Relaxed structures from a DFT study of these cases:
- B2H6 adsorbed on Si(100)-(2×1), with one Cl on each dimer atom
- the reaction Cl* + B2H6 → H* + B2H5Cl on Si(100)-(2×1), with one Cl on each dimer atom
- the reaction B2H6 → B2H5* + H* (opening one of the surface's Si-Si bonds) on Si(100)-(2×1), with one Cl on each dimer atom

They can include metastable forms and reference structures, such as a clean host or a free molecule. Learned potentials proposed many of the starting structures, and made any amorphous part.

A slab (2 B, 8 Cl, 22 H and 56 Si atoms), relaxed in r2SCAN+rVV10 with the first 32 atoms held:
88
Lattice="10.8715 0 0 0 10.8715 0 0 0 30" pbc="T T F"
H 0.805 0.805 6.004
H 6.24 0.804 6
H 1.913 1.913 6.004
H 7.35 1.914 6
H 3.523 3.523 6.004
H 8.958 3.522 6
H 4.63 4.63 6.004
H 10.068 4.632 6
H 0.804 6.24 6
H 6.241 6.241 6.004
H 7.348 7.348 6.004
H 1.914 7.35 6
H 3.522 8.958 6
H 8.959 8.959 6.004
H 4.632 10.068 6
H 10.066 10.066 6.004
Si 0 0 6.927
Si 5.436 0 6.927
Si 2.718 2.718 6.927
Si 8.154 2.718 6.927
Si 0 5.436 6.927
Si 5.436 5.436 6.927
Si 2.718 8.154 6.927
Si 8.154 8.154 6.927
Si 4.077 1.359 8.286
Si 9.513 1.359 8.286
Si 1.359 4.077 8.286
Si 6.795 4.077 8.286
Si 4.077 6.795 8.286
Si 9.513 6.795 8.286
Si 1.359 9.513 8.286
Si 6.795 9.513 8.286
Si 8.132 0.022 9.643
Si 5.458 2.696 9.643
Si 10.85 2.74 9.642
Si 8.175 5.415 9.643
Si 2.697 5.457 9.643
Si 0.022 8.132 9.642
Si 5.414 8.176 9.643
Si 2.74 10.85 9.643
Si 1.36 1.36 10.921
Si 4.078 4.077 10.923
Si 6.794 6.795 10.923
Si 9.512 9.512 10.921
Si 6.794 1.359 11.077
Si 9.512 4.077 11.077
Si 1.36 6.795 11.077
Si 4.078 9.513 11.077
Si 0 0 12.24
Si 2.719 2.718 12.244
Si 5.436 5.436 12.246
Si 8.153 8.154 12.243
Si 5.436 0 12.475
Si 8.153 2.719 12.473
Si 0 5.436 12.472
Si 2.719 8.153 12.473
Si 9.578 1.293 13.72
Si 4.012 1.425 13.725
Si 1.425 4.012 13.723
Si 6.73 4.143 13.727
Si 4.143 6.729 13.727
Si 9.447 6.86 13.723
Si 6.86 9.447 13.725
Si 1.294 9.579 13.72
Si 2.214 0.503 14.936
Si 0.503 2.213 14.931
Si 4.932 3.222 14.94
Si 3.219 4.933 14.939
Si 7.653 5.94 14.939
Si 5.94 7.65 14.94
Si 10.369 8.66 14.931
Si 8.657 10.369 14.936
Cl 2.709 0.008 16.871
Cl 5.43 2.727 16.874
Cl 10.87 2.699 16.867
Cl 2.714 5.426 16.874
Cl 8.158 5.446 16.875
Cl 5.443 8.145 16.875
Cl 0 8.173 16.867
Cl 8.162 10.865 16.87
H 10.87 5.44 18.72
H 9.942 3.92 19.707
H 1.144 4.052 19.682
B 0.071 4.563 19.697
B 10.835 6.31 19.705
H 9.765 6.828 19.72
H 0.968 6.947 19.694
H 0.024 5.433 20.681

A slab (2 B, 8 Cl, 22 H and 56 Si atoms), relaxed in r2SCAN+rVV10 with the first 32 atoms held:
88
Lattice="10.8715 0 0 0 10.8715 0 0 0 30" pbc="T T F"
H 0.805 0.805 6.004
H 6.24 0.804 6
H 1.913 1.913 6.004
H 7.35 1.914 6
H 3.523 3.523 6.004
H 8.958 3.522 6
H 4.63 4.63 6.004
H 10.068 4.632 6
H 0.804 6.24 6
H 6.241 6.241 6.004
H 7.348 7.348 6.004
H 1.914 7.35 6
H 3.522 8.958 6
H 8.959 8.959 6.004
H 4.632 10.068 6
H 10.066 10.066 6.004
Si 0 0 6.927
Si 5.436 0 6.927
Si 2.718 2.718 6.927
Si 8.154 2.718 6.927
Si 0 5.436 6.927
Si 5.436 5.436 6.927
Si 2.718 8.154 6.927
Si 8.154 8.154 6.927
Si 4.077 1.359 8.286
Si 9.513 1.359 8.286
Si 1.359 4.077 8.286
Si 6.795 4.077 8.286
Si 4.077 6.795 8.286
Si 9.513 6.795 8.286
Si 1.359 9.513 8.286
Si 6.795 9.513 8.286
Si 8.133 0.022 9.643
Si 5.458 2.696 9.642
Si 10.85 2.74 9.642
Si 8.175 5.415 9.643
Si 2.696 5.458 9.643
Si 0.022 8.132 9.643
Si 5.414 8.175 9.643
Si 2.74 10.85 9.643
Si 1.359 1.359 10.922
Si 4.078 4.077 10.921
Si 6.795 6.795 10.923
Si 9.513 9.512 10.923
Si 6.795 1.359 11.077
Si 9.513 4.077 11.077
Si 1.359 6.796 11.077
Si 4.077 9.512 11.077
Si 0.001 0 12.245
Si 2.718 2.718 12.242
Si 5.435 5.436 12.245
Si 8.154 8.154 12.246
Si 8.154 2.718 12.472
Si 0 5.437 12.473
Si 2.718 8.154 12.475
Si 5.437 10.87 12.473
Si 9.577 1.292 13.723
Si 4.011 1.424 13.721
Si 1.425 4.012 13.722
Si 6.731 4.144 13.723
Si 4.142 6.729 13.727
Si 9.447 6.861 13.727
Si 6.861 9.447 13.727
Si 1.294 9.578 13.727
Si 2.214 0.506 14.937
Si 0.503 2.216 14.932
Si 4.934 3.22 14.931
Si 3.223 4.929 14.937
Si 7.65 5.939 14.941
Si 5.939 7.65 14.94
Si 10.369 8.657 14.94
Si 8.657 10.368 14.94
Cl 2.707 0.03 16.879
Cl 0.01 2.713 16.868
Cl 5.429 2.721 16.867
Cl 2.73 5.406 16.88
Cl 8.145 5.44 16.874
Cl 5.438 8.147 16.874
Cl 10.87 8.159 16.873
Cl 8.161 10.867 16.874
H 2.734 2.72 18.825
H 1.302 1.648 19.806
H 4.203 1.711 19.818
B 1.855 2.7 19.802
B 3.606 2.738 19.81
H 1.252 3.725 19.797
H 4.165 3.788 19.81
H 2.726 2.729 20.786

A slab (2 B, 8 Cl, 22 H and 56 Si atoms), relaxed in r2SCAN+rVV10 with the first 32 atoms held:
88
Lattice="10.8715 0 0 0 10.8715 0 0 0 30" pbc="T T F"
H 0.805 0.805 6.004
H 6.24 0.804 6
H 1.913 1.913 6.004
H 7.35 1.914 6
H 3.523 3.523 6.004
H 8.958 3.522 6
H 4.63 4.63 6.004
H 10.068 4.632 6
H 0.804 6.24 6
H 6.241 6.241 6.004
H 7.348 7.348 6.004
H 1.914 7.35 6
H 3.522 8.958 6
H 8.959 8.959 6.004
H 4.632 10.068 6
H 10.066 10.066 6.004
Si 0 0 6.927
Si 5.436 0 6.927
Si 2.718 2.718 6.927
Si 8.154 2.718 6.927
Si 0 5.436 6.927
Si 5.436 5.436 6.927
Si 2.718 8.154 6.927
Si 8.154 8.154 6.927
Si 4.077 1.359 8.286
Si 9.513 1.359 8.286
Si 1.359 4.077 8.286
Si 6.795 4.077 8.286
Si 4.077 6.795 8.286
Si 9.513 6.795 8.286
Si 1.359 9.513 8.286
Si 6.795 9.513 8.286
Si 8.132 0.022 9.643
Si 5.458 2.696 9.642
Si 10.85 2.74 9.642
Si 8.175 5.414 9.643
Si 2.696 5.458 9.643
Si 0.022 8.132 9.643
Si 5.414 8.176 9.642
Si 2.74 10.85 9.643
Si 1.359 1.359 10.921
Si 4.077 4.077 10.921
Si 6.795 6.795 10.923
Si 9.513 9.512 10.922
Si 6.795 1.359 11.076
Si 9.513 4.077 11.076
Si 1.359 6.796 11.077
Si 4.077 9.512 11.077
Si 0.001 0 12.244
Si 2.718 2.718 12.241
Si 5.435 5.437 12.244
Si 8.154 8.154 12.245
Si 8.154 2.718 12.472
Si 0 5.437 12.473
Si 2.718 8.154 12.475
Si 5.437 10.87 12.473
Si 9.577 1.293 13.722
Si 4.011 1.423 13.721
Si 1.426 4.013 13.721
Si 6.731 4.144 13.722
Si 4.142 6.729 13.727
Si 9.447 6.861 13.725
Si 6.861 9.447 13.726
Si 1.294 9.578 13.726
Si 2.214 0.507 14.936
Si 0.503 2.216 14.93
Si 4.934 3.22 14.93
Si 3.223 4.929 14.937
Si 7.65 5.939 14.939
Si 5.939 7.651 14.939
Si 10.369 8.658 14.938
Si 8.658 10.369 14.939
Cl 2.707 0.03 16.878
Cl 0.007 2.715 16.866
Cl 5.43 2.72 16.866
Cl 2.732 5.403 16.88
Cl 8.146 5.439 16.872
Cl 5.437 8.149 16.872
Cl 0 8.159 16.871
Cl 8.161 10.87 16.872
H 2.729 2.712 18.821
H 1.282 1.621 19.761
H 4.177 1.633 19.771
B 1.85 2.664 19.796
B 3.601 2.673 19.804
H 1.262 3.697 19.83
H 4.179 3.711 19.844
H 2.721 2.645 20.78

A slab (2 B, 8 Cl, 22 H and 56 Si atoms), relaxed in r2SCAN+rVV10 with the first 32 atoms held:
88
Lattice="10.8715 0 0 0 10.8715 0 0 0 30" pbc="T T F"
H 0.805 0.805 6.004
H 6.24 0.804 6
H 1.913 1.913 6.004
H 7.35 1.914 6
H 3.523 3.523 6.004
H 8.958 3.522 6
H 4.63 4.63 6.004
H 10.068 4.632 6
H 0.804 6.24 6
H 6.241 6.241 6.004
H 7.348 7.348 6.004
H 1.914 7.35 6
H 3.522 8.958 6
H 8.959 8.959 6.004
H 4.632 10.068 6
H 10.066 10.066 6.004
Si 0 0 6.927
Si 5.436 0 6.927
Si 2.718 2.718 6.927
Si 8.154 2.718 6.927
Si 0 5.436 6.927
Si 5.436 5.436 6.927
Si 2.718 8.154 6.927
Si 8.154 8.154 6.927
Si 4.077 1.359 8.286
Si 9.513 1.359 8.286
Si 1.359 4.077 8.286
Si 6.795 4.077 8.286
Si 4.077 6.795 8.286
Si 9.513 6.795 8.286
Si 1.359 9.513 8.286
Si 6.795 9.513 8.286
Si 8.133 0.022 9.643
Si 5.458 2.696 9.642
Si 10.85 2.74 9.642
Si 8.176 5.414 9.643
Si 2.696 5.458 9.643
Si 0.022 8.132 9.643
Si 5.414 8.176 9.642
Si 2.74 10.85 9.643
Si 1.359 1.359 10.922
Si 4.077 4.077 10.921
Si 6.795 6.796 10.922
Si 9.513 9.513 10.924
Si 6.795 1.359 11.077
Si 9.513 4.077 11.076
Si 1.359 6.796 11.077
Si 4.077 9.512 11.077
Si 0.001 0 12.246
Si 2.718 2.718 12.242
Si 5.436 5.437 12.243
Si 8.153 8.154 12.245
Si 5.437 -0.001 12.473
Si 8.155 2.718 12.473
Si 0 5.437 12.473
Si 2.718 8.154 12.475
Si 9.577 1.293 13.725
Si 4.011 1.424 13.721
Si 1.425 4.013 13.722
Si 6.731 4.144 13.722
Si 4.143 6.73 13.725
Si 9.446 6.86 13.724
Si 6.861 9.447 13.727
Si 1.295 9.579 13.728
Si 2.215 0.507 14.939
Si 0.503 2.217 14.934
Si 4.934 3.22 14.93
Si 3.223 4.931 14.935
Si 7.651 5.939 14.939
Si 5.939 7.65 14.939
Si 10.369 8.656 14.938
Si 8.658 10.368 14.941
Cl 2.705 0.034 16.883
Cl 0.015 2.713 16.872
Cl 5.429 2.722 16.866
Cl 2.731 5.413 16.876
Cl 8.146 5.438 16.873
Cl 5.437 8.147 16.872
Cl 10.87 8.151 16.869
Cl 8.164 10.865 16.876
H 2.727 2.83 18.836
H 4.245 3.85 19.742
B 3.617 2.843 19.804
B 1.868 2.934 19.825
H 1.348 4.003 19.775
H 4.143 1.777 19.854
H 1.234 1.932 19.891
H 2.757 2.935 20.794

A slab (2 B, 8 Cl, 22 H and 56 Si atoms), relaxed in r2SCAN+rVV10 with the first 32 atoms held:
88
Lattice="10.8715 0 0 0 10.8715 0 0 0 30" pbc="T T F"
H 0.805 0.805 6.004
H 6.24 0.804 6
H 1.913 1.913 6.004
H 7.35 1.914 6
H 3.523 3.523 6.004
H 8.958 3.522 6
H 4.63 4.63 6.004
H 10.068 4.632 6
H 0.804 6.24 6
H 6.241 6.241 6.004
H 7.348 7.348 6.004
H 1.914 7.35 6
H 3.522 8.958 6
H 8.959 8.959 6.004
H 4.632 10.068 6
H 10.066 10.066 6.004
Si 0 0 6.927
Si 5.436 0 6.927
Si 2.718 2.718 6.927
Si 8.154 2.718 6.927
Si 0 5.436 6.927
Si 5.436 5.436 6.927
Si 2.718 8.154 6.927
Si 8.154 8.154 6.927
Si 4.077 1.359 8.286
Si 9.513 1.359 8.286
Si 1.359 4.077 8.286
Si 6.795 4.077 8.286
Si 4.077 6.795 8.286
Si 9.513 6.795 8.286
Si 1.359 9.513 8.286
Si 6.795 9.513 8.286
Si 8.132 0.022 9.643
Si 5.458 2.696 9.642
Si 10.85 2.739 9.643
Si 8.176 5.414 9.642
Si 2.696 5.458 9.642
Si 0.022 8.133 9.642
Si 5.414 8.176 9.643
Si 2.74 10.85 9.643
Si 1.359 1.358 10.923
Si 4.076 4.077 10.921
Si 6.796 6.795 10.921
Si 9.513 9.513 10.922
Si 6.795 1.359 11.077
Si 9.513 4.077 11.076
Si 1.359 6.796 11.076
Si 4.077 9.513 11.077
Si 0.001 -0.001 12.246
Si 2.718 2.718 12.243
Si 5.436 5.436 12.241
Si 8.154 8.155 12.244
Si 5.436 0 12.474
Si 8.154 2.717 12.473
Si 0 5.436 12.472
Si 2.717 8.155 12.473
Si 9.578 1.293 13.725
Si 4.011 1.425 13.725
Si 1.424 4.012 13.722
Si 6.728 4.141 13.721
Si 4.144 6.731 13.72
Si 9.448 6.861 13.723
Si 6.861 9.448 13.725
Si 1.293 9.578 13.728
Si 2.214 0.505 14.939
Si 0.504 2.216 14.936
Si 4.932 3.222 14.937
Si 3.223 4.934 14.929
Si 7.648 5.939 14.931
Si 5.939 7.651 14.936
Si 10.367 8.655 14.941
Si 8.657 10.369 14.941
Cl 2.709 0.013 16.874
Cl 0.008 2.716 16.872
Cl 5.422 2.734 16.875
Cl 2.733 5.436 16.865
Cl 8.138 5.44 16.868
Cl 5.447 8.143 16.873
Cl 10.859 8.149 16.876
Cl 8.161 10.87 16.874
H 10.87 5.362 18.726
H 1.431 4.251 19.662
H 9.4 4.322 19.677
B 0.881 5.304 19.699
B 10.002 5.348 19.712
H 1.485 6.329 19.727
H 9.445 6.397 19.755
H 0.013 5.298 20.684

A slab (2 B, 8 Cl, 22 H and 56 Si atoms), relaxed in r2SCAN+rVV10 with the first 32 atoms held:
88
Lattice="10.8715 0 0 0 10.8715 0 0 0 30" pbc="T T F"
H 0.805 0.805 6.004
H 6.24 0.804 6
H 1.913 1.913 6.004
H 7.35 1.914 6
H 3.523 3.523 6.004
H 8.958 3.522 6
H 4.63 4.63 6.004
H 10.068 4.632 6
H 0.804 6.24 6
H 6.241 6.241 6.004
H 7.348 7.348 6.004
H 1.914 7.35 6
H 3.522 8.958 6
H 8.959 8.959 6.004
H 4.632 10.068 6
H 10.066 10.066 6.004
Si 0 0 6.927
Si 5.436 0 6.927
Si 2.718 2.718 6.927
Si 8.154 2.718 6.927
Si 0 5.436 6.927
Si 5.436 5.436 6.927
Si 2.718 8.154 6.927
Si 8.154 8.154 6.927
Si 4.077 1.359 8.286
Si 9.513 1.359 8.286
Si 1.359 4.077 8.286
Si 6.795 4.077 8.286
Si 4.077 6.795 8.286
Si 9.513 6.795 8.286
Si 1.359 9.513 8.286
Si 6.795 9.513 8.286
Si 8.132 0.022 9.643
Si 5.458 2.696 9.642
Si 10.85 2.74 9.643
Si 8.176 5.414 9.643
Si 2.696 5.458 9.643
Si 0.022 8.132 9.642
Si 5.414 8.176 9.642
Si 2.739 10.851 9.643
Si 1.359 1.36 10.923
Si 4.077 4.077 10.922
Si 6.796 6.796 10.921
Si 9.514 9.513 10.922
Si 6.795 1.36 11.076
Si 9.514 4.077 11.077
Si 1.358 6.795 11.077
Si 4.077 9.513 11.077
Si 0 0.001 12.245
Si 2.718 2.719 12.245
Si 5.436 5.436 12.242
Si 8.155 8.154 12.244
Si 5.436 0.001 12.472
Si 8.155 2.718 12.473
Si 0 5.436 12.475
Si 2.717 8.155 12.473
Si 9.578 1.293 13.726
Si 4.011 1.424 13.724
Si 1.425 4.013 13.727
Si 6.731 4.144 13.722
Si 4.142 6.729 13.721
Si 9.447 6.861 13.727
Si 6.862 9.45 13.722
Si 1.293 9.579 13.726
Si 2.215 0.504 14.94
Si 0.503 2.216 14.939
Si 4.935 3.221 14.932
Si 3.225 4.932 14.938
Si 7.647 5.942 14.937
Si 5.938 7.653 14.93
Si 10.369 8.657 14.94
Si 8.657 10.368 14.941
Cl 2.712 0.008 16.874
Cl 0.003 2.717 16.872
Cl 5.434 2.729 16.869
Cl 2.751 5.425 16.881
Cl 8.123 5.45 16.88
Cl 5.436 8.151 16.864
Cl 10.866 8.156 16.873
Cl 8.156 10.862 16.874
H 5.46 5.474 18.823
H 4.438 4.024 19.826
H 6.515 4.013 19.776
B 5.479 4.597 19.801
B 5.495 6.348 19.806
H 4.462 6.937 19.832
H 6.539 6.915 19.784
H 5.506 5.47 20.783

A slab (7 Cl, 17 H and 56 Si atoms), relaxed in r2SCAN+rVV10 with the first 32 atoms held:
80
Lattice="10.8715 0 0 0 10.8715 0 0 0 30" pbc="T T F"
H 0.805 0.805 6.004
H 6.24 0.804 6
H 1.913 1.913 6.004
H 7.35 1.914 6
H 3.523 3.523 6.004
H 8.958 3.522 6
H 4.63 4.63 6.004
H 10.068 4.632 6
H 0.804 6.24 6
H 6.241 6.241 6.004
H 1.914 7.35 6
H 7.348 7.348 6.004
H 3.522 8.958 6
H 8.959 8.959 6.004
H 4.632 10.068 6
H 10.066 10.066 6.004
Si 0 0 6.927
Si 5.436 0 6.927
Si 2.718 2.718 6.927
Si 8.154 2.718 6.927
Si 0 5.436 6.927
Si 5.436 5.436 6.927
Si 2.718 8.154 6.927
Si 8.154 8.154 6.927
Si 4.077 1.359 8.286
Si 9.513 1.359 8.286
Si 1.359 4.077 8.286
Si 6.795 4.077 8.286
Si 4.077 6.795 8.286
Si 9.513 6.795 8.286
Si 1.359 9.513 8.286
Si 6.795 9.513 8.286
Si 8.135 0.019 9.643
Si 5.458 2.695 9.64
Si 10.849 2.74 9.644
Si 8.175 5.415 9.642
Si 2.696 5.457 9.641
Si 0.022 8.13 9.643
Si 5.414 8.177 9.643
Si 2.738 10.849 9.642
Si 1.358 1.356 10.921
Si 4.077 4.077 10.919
Si 6.797 6.796 10.919
Si 9.514 9.511 10.925
Si 6.795 1.358 11.074
Si 9.513 4.079 11.078
Si 1.359 6.796 11.077
Si 4.076 9.514 11.078
Si 2.719 2.716 12.238
Si 5.441 5.434 12.237
Si 8.155 8.15 12.247
Si 0.004 10.869 12.248
Si 5.433 0.003 12.471
Si 8.15 2.72 12.471
Si 0.003 5.436 12.477
Si 2.718 8.149 12.477
Si 9.578 1.296 13.719
Si 4.017 1.436 13.721
Si 1.432 4.009 13.723
Si 6.718 4.138 13.722
Si 4.146 6.722 13.721
Si 9.45 6.86 13.735
Si 6.858 9.447 13.721
Si 1.296 9.576 13.735
Si 2.223 0.51 14.931
Si 0.506 2.213 14.932
Si 3.234 4.92 14.94
Si 7.644 5.932 14.931
Si 5.94 7.648 14.934
Si 10.36 8.665 14.947
Si 8.648 10.378 14.932
Si 4.94 3.214 14.962
H 5.301 2.845 16.357
Cl 2.753 0.047 16.87
Cl 8.122 0.035 16.854
Cl 0.008 2.708 16.869
Cl 8.104 5.404 16.871
Cl 2.705 5.453 16.862
Cl 5.441 8.148 16.871
Cl 10.842 8.189 16.892

A molecule (2 B, 1 Cl and 5 H atoms), relaxed in r2SCAN+rVV10:
8
pbc="F F F"
Cl -0.168 -2.223 0.502
B -0.606 -0.528 0.238
H 0.192 0.297 0.922
H -1.733 -0.198 0.405
B 0.59 0.661 -0.262
H 0.216 1.777 -0.418
H -0.203 -0.098 -0.961
H 1.712 0.312 -0.425
